Relaxed structures: Fd-3m YPt2(111) on P63/mmc InSe(0001)

4 cells of YPt2(111) on 7 of InSe(0001), with [01-1] along [5-4-10]; the film is strained by −1.3% and −1.3% in the plane and +1.1% along its normal. The learned potential PET-MAD placed the film on the substrate, for up to three pairs of terminations. DFT then relaxed up to 6 Å on each side of the interface, with the rest of the substrate held and the rest of the film rigid, and the same atoms of each slab alone.

The strained slab of Fd-3m YPt2(111) alone (48 Pt and 24 Y atoms), relaxed in r2SCAN+rVV10:
72
Lattice="-2.0128 10.4589 0 -8.0513 -6.9726 0 0 0 25.6" pbc="T T F"
Y -4.797 0.027 7.04
Y -5.741 5.212 7.04
Y -0.734 3.477 7.053
Y -1.754 8.715 7.094
Pt -6.882 -5.721 7.508
Pt -7.699 -0.492 7.509
Pt -3.806 2.89 7.509
Pt -4.737 8.012 7.509
Y -5.753 -2.924 8.292
Y -1.759 0.601 8.307
Y -6.769 2.309 8.315
Y -2.766 5.806 8.311
Pt -8.253 -2.099 9.687
Pt -3.815 -1.085 9.667
Pt -7.212 4.946 9.697
Pt -8.893 0.496 9.805
Pt -4.34 1.521 9.835
Pt -2.206 3.128 9.757
Pt -9.194 3.154 9.752
Pt -4.666 4.168 9.796
Pt -3.291 8.544 9.794
Pt -7.734 -4.706 9.911
Pt -6.339 -0.251 9.878
Pt -5.273 6.771 9.897
Y -5.773 -2.885 11.522
Y -1.748 0.595 11.531
Y -6.782 2.347 11.533
Y -2.75 5.827 11.535
Pt -4.729 -0.023 12.022
Pt -0.762 3.543 12.019
Pt -5.81 5.205 12.022
Pt -1.75 8.737 12.018
Y -6.785 -5.806 12.574
Y -2.759 -2.319 12.574
Y -7.792 -0.576 12.574
Y -3.766 2.91 12.574
Pt -4.773 -4.06 14.229
Pt -7.29 -3.19 14.23
Pt -5.278 -1.446 14.229
Pt -0.747 -0.574 14.229
Pt -3.264 0.296 14.23
Pt -5.779 1.169 14.229
Pt -8.296 2.039 14.23
Pt -1.252 2.041 14.229
Pt -6.284 3.784 14.229
Pt -1.753 4.656 14.229
Pt -4.27 5.525 14.23
Pt -2.259 7.27 14.229
Y -6.784 -5.801 15.932
Y -2.758 -2.315 15.932
Y -7.79 -0.572 15.932
Y -3.765 2.915 15.932
Pt -5.778 -2.899 16.401
Pt -1.752 0.587 16.401
Pt -6.784 2.33 16.401
Pt -2.758 5.817 16.401
Y -4.773 0.009 17.397
Y -0.747 3.495 17.397
Y -5.779 5.238 17.397
Y -1.754 8.725 17.397
Pt -6.292 -4.371 18.553
Pt -4.249 -2.6 18.555
Pt -6.804 -1.716 18.551
Pt -2.267 -0.885 18.553
Pt -7.298 0.858 18.553
Pt -0.223 0.886 18.555
Pt -2.778 1.77 18.551
Pt -5.255 2.629 18.555
Pt -7.81 3.513 18.551
Pt -3.273 4.345 18.553
Pt -1.23 6.115 18.555
Pt -3.785 6.999 18.551

The interface (42 In, 48 Pt, 42 Se and 24 Y atoms), relaxed in r2SCAN+rVV10:
156
Lattice="-2.0128 10.4589 0 -8.0513 -6.9726 0 0 0 50.4" pbc="T T F"
Se -8.045 -4.643 6.526
Se -6.032 -1.156 6.526
Se -2.006 -1.156 6.526
Se -8.045 2.33 6.526
Se -4.019 2.33 6.526
Se -6.032 5.816 6.526
Se -2.006 5.816 6.526
In -8.045 -2.317 7.795
In -4.02 -2.317 7.795
In -6.033 1.17 7.795
In -2.007 1.17 7.795
In -8.045 4.656 7.795
In -4.02 4.656 7.795
In -2.007 8.142 7.795
In -8.051 -2.324 10.593
In -4.026 -2.324 10.593
In -6.038 1.162 10.593
In -2.013 1.162 10.593
In -8.051 4.648 10.593
In -4.026 4.648 10.593
In -2.013 8.135 10.593
Se -8.051 -4.648 11.861
Se -6.038 -1.162 11.861
Se -2.013 -1.162 11.861
Se -8.051 2.324 11.861
Se -4.026 2.324 11.861
Se -6.038 5.811 11.861
Se -2.013 5.811 11.861
Se -8.051 -2.324 14.99
Se -4.026 -2.324 14.99
Se -6.038 1.162 14.99
Se -2.013 1.162 14.99
Se -8.051 4.648 14.99
Se -4.026 4.648 14.99
Se -2.013 8.135 14.99
In -8.051 -4.648 16.257
In -6.038 -1.162 16.257
In -2.013 -1.162 16.257
In -8.051 2.324 16.257
In -4.026 2.324 16.257
In -6.038 5.811 16.257
In -2.013 5.811 16.257
In -8.051 -4.648 19.049
In -6.038 -1.162 19.049
In -2.013 -1.162 19.049
In -8.051 2.324 19.049
In -4.026 2.324 19.049
In -6.038 5.811 19.049
In -2.013 5.811 19.049
Se -8.051 -2.324 20.316
Se -4.026 -2.324 20.316
Se -6.038 1.162 20.316
Se -2.013 1.162 20.316
Se -8.051 4.648 20.316
Se -4.026 4.648 20.316
Se -2.013 8.135 20.316
Se -8.051 -4.648 23.445
Se -6.038 -1.162 23.445
Se -2.013 -1.162 23.445
Se -8.051 2.324 23.445
Se -4.026 2.324 23.445
Se -6.038 5.811 23.445
Se -2.013 5.811 23.445
In -4.034 4.644 24.645
In -4.023 -2.318 24.733
In -2.015 1.166 24.657
In -8.058 4.65 24.669
In -2.01 8.143 24.659
In -6.038 1.164 24.783
In -8.037 -2.317 24.853
In -4.085 4.509 27.43
In -4.493 -2.054 27.47
In -2.007 1.018 27.477
In -7.976 4.556 27.467
In -1.975 8.152 27.47
In -5.678 0.66 27.568
In -7.37 -2.429 27.714
Se -1.893 5.659 28.389
Se -7.814 2.185 28.668
Se -6.006 5.846 28.719
Se -8.027 -4.907 28.874
Se -1.994 -1.282 28.878
Se -3.897 2.328 28.934
Se -6.831 -1.01 30.284
Y -4.888 -3.149 31.065
Y -0.801 0.293 31.083
Y -6.041 2.026 31.07
Y -1.708 5.644 31.192
Pt -3.019 -1.608 32.649
Pt -8.527 3.043 32.648
Pt -3.911 3.634 32.64
Pt -6.809 -4.751 32.711
Pt -7.34 -2.17 32.667
Pt -3.058 1.045 32.689
Pt -1.257 3.029 32.742
Pt -6.334 4.651 32.669
Pt -4.239 6.253 32.728
Pt -2.39 8.206 32.664
Pt -5.322 -0.294 32.766
Pt -7.919 0.494 32.853
Y -4.858 -3.145 34.331
Y -0.816 0.314 34.363
Y -5.834 2.11 34.352
Y -1.83 5.538 34.392
Pt -6.855 -0.849 34.91
Pt -2.852 2.645 34.86
Pt -7.865 4.394 34.854
Pt -3.854 7.879 34.859
Y -7.85 -3.715 35.446
Y -3.86 -0.244 35.429
Y -8.86 1.492 35.448
Y -4.854 4.994 35.452
Pt -7.366 -6.342 37.096
Pt -5.352 -4.601 37.097
Pt -3.341 -2.856 37.096
Pt -5.857 -1.986 37.098
Pt -8.373 -1.113 37.096
Pt -1.327 -1.114 37.097
Pt -6.359 0.629 37.097
Pt -1.832 1.5 37.098
Pt -4.347 2.373 37.096
Pt -6.864 3.243 37.098
Pt -2.333 4.115 37.097
Pt -2.838 6.73 37.098
Y -7.868 -3.73 38.729
Y -3.843 -0.244 38.729
Y -8.875 1.499 38.729
Y -4.849 4.986 38.729
Pt -4.851 -3.149 39.295
Pt -0.825 0.337 39.295
Pt -5.857 2.08 39.295
Pt -1.831 5.567 39.295
Y -6.863 -0.826 39.839
Y -2.837 2.66 39.839
Y -7.869 4.404 39.839
Y -3.844 7.89 39.839
Pt -6.337 -3.636 41.469
Pt -8.722 -2.445 41.476
Pt -4.534 -1.617 41.475
Pt -2.312 -0.149 41.469
Pt -4.696 1.041 41.476
Pt -7.344 1.594 41.469
Pt -0.508 1.869 41.475
Pt -9.728 2.785 41.476
Pt -5.54 3.612 41.475
Pt -3.318 5.08 41.469
Pt -5.702 6.271 41.476
Pt -1.514 7.098 41.475
Y -6.869 -0.831 43.193
Y -2.843 2.655 43.193
Y -7.876 4.398 43.193
Y -3.85 7.885 43.193
Pt -7.861 -3.721 43.735
Pt -3.835 -0.235 43.735
Pt -8.867 1.508 43.735
Pt -4.841 4.994 43.735

The strained slab of Fd-3m YPt2(111) alone (48 Pt and 24 Y atoms), relaxed in r2SCAN+rVV10:
72
Lattice="-2.0128 10.4589 0 -8.0513 -6.9726 0 0 0 25.6" pbc="T T F"
Y -4.984 -2.958 6.577
Y -0.958 0.53 6.576
Y -5.99 2.272 6.576
Y -1.965 5.758 6.576
Pt -7.178 -4.814 7.995
Pt -7.316 -2.17 8.007
Pt -3.153 -1.329 7.996
Pt -5.513 -0.13 8.004
Pt -8.185 0.414 7.996
Pt -3.29 1.316 8.006
Pt -8.322 3.059 8.006
Pt -1.486 3.356 8.004
Pt -4.158 3.901 7.995
Pt -6.518 5.099 8.004
Pt -4.296 6.546 8.006
Pt -2.494 8.586 8.004
Y -4.983 -2.95 9.726
Y -0.957 0.536 9.725
Y -5.989 2.28 9.725
Y -1.964 5.766 9.725
Pt -7.003 -0.618 10.183
Pt -2.978 2.868 10.183
Pt -8.01 4.611 10.183
Pt -3.984 8.097 10.183
Y -8.005 -3.52 10.765
Y -3.978 -0.034 10.765
Y -9.01 1.709 10.765
Y -4.985 5.196 10.765
Pt -7.504 -6.137 12.419
Pt -5.49 -4.396 12.419
Pt -3.478 -2.651 12.419
Pt -5.995 -1.781 12.421
Pt -8.51 -0.908 12.419
Pt -1.464 -0.909 12.419
Pt -6.496 0.834 12.419
Pt -1.969 1.705 12.421
Pt -4.485 2.579 12.419
Pt -7.001 3.449 12.421
Pt -2.471 4.32 12.419
Pt -2.976 6.935 12.421
Y -8.006 -3.525 14.051
Y -3.98 -0.038 14.051
Y -9.012 1.705 14.051
Y -4.987 5.191 14.051
Pt -4.988 -2.944 14.618
Pt -0.963 0.542 14.618
Pt -5.995 2.286 14.618
Pt -1.969 5.772 14.618
Y -7 -0.621 15.161
Y -2.975 2.866 15.161
Y -8.007 4.609 15.161
Y -3.981 8.095 15.161
Pt -6.475 -3.43 16.792
Pt -8.859 -2.24 16.799
Pt -4.671 -1.412 16.798
Pt -2.449 0.056 16.792
Pt -4.833 1.247 16.799
Pt -7.481 1.799 16.792
Pt -0.645 2.074 16.798
Pt -9.866 2.99 16.799
Pt -5.678 3.817 16.798
Pt -3.455 5.285 16.792
Pt -5.84 6.476 16.799
Pt -1.652 7.303 16.798
Y -7.007 -0.626 18.515
Y -2.981 2.86 18.515
Y -8.013 4.604 18.515
Y -3.987 8.09 18.515
Pt -7.998 -3.516 19.058
Pt -3.973 -0.03 19.058
Pt -9.005 1.713 19.058
Pt -4.979 5.199 19.058

The interface (42 In, 48 Pt, 42 Se and 24 Y atoms), relaxed in r2SCAN+rVV10:
156
Lattice="-2.0128 10.4589 0 -8.0513 -6.9726 0 0 0 50.4" pbc="T T F"
Se -8.045 -4.643 7.079
Se -6.032 -1.156 7.079
Se -2.006 -1.156 7.079
Se -8.045 2.33 7.079
Se -4.019 2.33 7.079
Se -6.032 5.816 7.079
Se -2.006 5.816 7.079
In -8.045 -2.317 8.348
In -4.02 -2.317 8.348
In -6.033 1.17 8.348
In -2.007 1.17 8.348
In -8.045 4.656 8.348
In -4.02 4.656 8.348
In -2.007 8.142 8.348
In -8.051 -2.324 11.146
In -4.026 -2.324 11.146
In -6.038 1.162 11.146
In -2.013 1.162 11.146
In -8.051 4.648 11.146
In -4.026 4.648 11.146
In -2.013 8.135 11.146
Se -8.051 -4.648 12.413
Se -6.038 -1.162 12.413
Se -2.013 -1.162 12.413
Se -8.051 2.324 12.413
Se -4.026 2.324 12.413
Se -6.038 5.811 12.413
Se -2.013 5.811 12.413
Se -8.051 -2.324 15.543
Se -4.026 -2.324 15.543
Se -6.038 1.162 15.543
Se -2.013 1.162 15.543
Se -8.051 4.648 15.543
Se -4.026 4.648 15.543
Se -2.013 8.135 15.543
In -8.051 -4.648 16.81
In -6.038 -1.162 16.81
In -2.013 -1.162 16.81
In -8.051 2.324 16.81
In -4.026 2.324 16.81
In -6.038 5.811 16.81
In -2.013 5.811 16.81
In -8.051 -4.648 19.601
In -6.038 -1.162 19.601
In -2.013 -1.162 19.601
In -8.051 2.324 19.601
In -4.026 2.324 19.601
In -6.038 5.811 19.601
In -2.013 5.811 19.601
Se -8.051 -2.324 20.869
Se -4.026 -2.324 20.869
Se -6.038 1.162 20.869
Se -2.013 1.162 20.869
Se -8.051 4.648 20.869
Se -4.026 4.648 20.869
Se -2.013 8.135 20.869
Se -8.051 -4.648 23.998
Se -6.038 -1.162 23.998
Se -2.013 -1.162 23.998
Se -8.051 2.324 23.998
Se -4.026 2.324 23.998
Se -6.038 5.811 23.998
Se -2.013 5.811 23.998
In -8.051 -2.326 25.279
In -4.027 -2.324 25.253
In -6.034 1.157 25.266
In -2.013 1.164 25.255
In -8.057 4.646 25.265
In -4.024 4.653 25.267
In -2.013 8.134 25.255
In -4.031 -2.277 28.036
In -1.912 1.138 28.037
In -2.019 8.083 28.04
In -8.037 -2.34 28.09
In -5.983 1.096 28.062
In -8.079 4.634 28.061
In -3.97 4.681 28.064
Se -1.992 -1.176 29.348
Se -8.018 2.26 29.323
Se -3.949 2.324 29.309
Se -6.05 5.821 29.307
Se -8.014 -4.65 29.434
Se -6.033 -1.186 29.427
Se -1.985 5.804 29.422
Pt -7.935 1.644 31.817
Pt -3.461 2.576 31.787
Pt -6.474 5.959 31.811
Pt -7.021 -3.631 31.927
Pt -7.399 -1.01 31.919
Pt -5.405 0.784 32.005
Pt -8.495 4.213 32.023
Pt -1.407 4.326 32.017
Pt -3.938 5.21 32.046
Pt -4.499 7.755 31.976
Pt -2.412 9.484 32.011
Pt -2.936 -0.046 32.05
Y -4.975 -1.888 33.173
Y -0.94 1.671 33.214
Y -5.945 3.38 33.179
Y -1.889 6.896 33.192
Pt -5.8 -4.692 34.074
Pt -1.915 -1.303 34.142
Pt -7.076 0.57 34.07
Pt -2.998 3.773 34.087
Y -7.963 -2.414 34.617
Y -3.959 1.025 34.623
Y -8.977 2.83 34.628
Y -4.917 6.291 34.618
Pt -2.391 5.46 36.139
Pt -7.524 -5.041 36.153
Pt -5.904 -0.714 36.175
Pt -5.481 -3.336 36.343
Pt -3.411 -1.646 36.319
Pt -1.493 0.205 36.297
Pt -6.383 1.917 36.292
Pt -4.456 3.768 36.337
Pt -7.023 4.507 36.316
Pt -2.866 8.076 36.326
Pt -8.405 0.188 36.357
Pt -1.971 2.833 36.359
Y -7.964 -2.435 37.927
Y -3.938 1.051 37.927
Y -8.971 2.794 37.927
Y -4.945 6.28 37.927
Pt -4.945 -1.855 38.502
Pt -0.919 1.631 38.502
Pt -5.951 3.374 38.502
Pt -1.925 6.86 38.502
Y -5.952 -4.76 38.989
Y -1.927 -1.274 38.989
Y -6.959 0.47 38.989
Y -2.933 3.956 38.989
Pt -7.974 -6.507 40.724
Pt -8.462 -3.884 40.715
Pt -3.949 -3.021 40.724
Pt -6.465 -2.133 40.714
Pt -8.981 -1.278 40.724
Pt -4.436 -0.397 40.715
Pt -9.469 1.346 40.715
Pt -2.439 1.353 40.714
Pt -4.955 2.209 40.724
Pt -7.471 3.097 40.714
Pt -5.443 4.832 40.715
Pt -3.446 6.583 40.714
Y -5.95 -4.76 42.228
Y -1.925 -1.273 42.228
Y -6.957 0.47 42.228
Y -2.931 3.956 42.228
Pt -7.967 -2.439 43.016
Pt -3.941 1.047 43.016
Pt -8.973 2.79 43.016
Pt -4.948 6.277 43.016
Y -4.943 -1.854 43.421
Y -0.917 1.632 43.421
Y -5.949 3.375 43.421
Y -1.923 6.862 43.421

The strained slab of Fd-3m YPt2(111) alone (48 Pt and 24 Y atoms), relaxed in r2SCAN+rVV10:
72
Lattice="-2.0128 10.4589 0 -8.0513 -6.9726 0 0 0 25.6" pbc="T T F"
Pt -6.952 -3.592 7.084
Pt -7.45 -1.013 7.053
Pt -2.927 -0.105 7.084
Pt -5.41 0.754 7.083
Pt -7.959 1.638 7.084
Pt -3.425 2.473 7.053
Pt -8.457 4.217 7.053
Pt -1.384 4.24 7.083
Pt -3.933 5.124 7.084
Pt -6.416 5.983 7.083
Pt -4.431 7.703 7.053
Pt -2.391 9.469 7.083
Y -4.929 -1.869 8.269
Y -0.903 1.617 8.269
Y -5.935 3.36 8.269
Y -1.909 6.846 8.269
Pt -5.942 -4.794 9.201
Pt -1.916 -1.308 9.201
Pt -6.948 0.436 9.201
Pt -2.923 3.922 9.201
Y -7.945 -2.442 9.738
Y -3.92 1.044 9.738
Y -8.952 2.787 9.738
Y -4.926 6.274 9.738
Pt -7.436 -5.046 11.412
Pt -5.426 -3.301 11.366
Pt -3.41 -1.56 11.412
Pt -5.931 -0.686 11.412
Pt -8.442 0.184 11.412
Pt -1.4 0.185 11.366
Pt -6.432 1.928 11.366
Pt -1.905 2.801 11.412
Pt -4.417 3.67 11.412
Pt -6.937 4.544 11.412
Pt -2.406 5.415 11.366
Pt -2.911 8.03 11.412
Y -7.948 -2.449 13.031
Y -3.922 1.038 13.031
Y -8.954 2.781 13.031
Y -4.928 6.267 13.031
Pt -4.928 -1.869 13.605
Pt -0.903 1.618 13.605
Pt -5.935 3.361 13.605
Pt -1.909 6.847 13.605
Y -5.936 -4.773 14.092
Y -1.91 -1.287 14.092
Y -6.942 0.456 14.092
Y -2.917 3.943 14.092
Pt -7.958 -6.52 15.828
Pt -8.446 -3.897 15.818
Pt -3.932 -3.034 15.828
Pt -6.449 -2.146 15.817
Pt -8.964 -1.291 15.828
Pt -4.42 -0.41 15.818
Pt -9.452 1.333 15.818
Pt -2.423 1.34 15.817
Pt -4.939 2.196 15.828
Pt -7.455 3.083 15.817
Pt -5.426 4.819 15.818
Pt -3.429 6.57 15.817
Y -5.934 -4.773 17.331
Y -1.908 -1.286 17.331
Y -6.94 0.457 17.331
Y -2.915 3.943 17.331
Pt -7.951 -2.452 18.119
Pt -3.925 1.034 18.119
Pt -8.957 2.777 18.119
Pt -4.931 6.263 18.119
Y -4.926 -1.867 18.524
Y -0.9 1.619 18.524
Y -5.933 3.362 18.524
Y -1.907 6.848 18.524
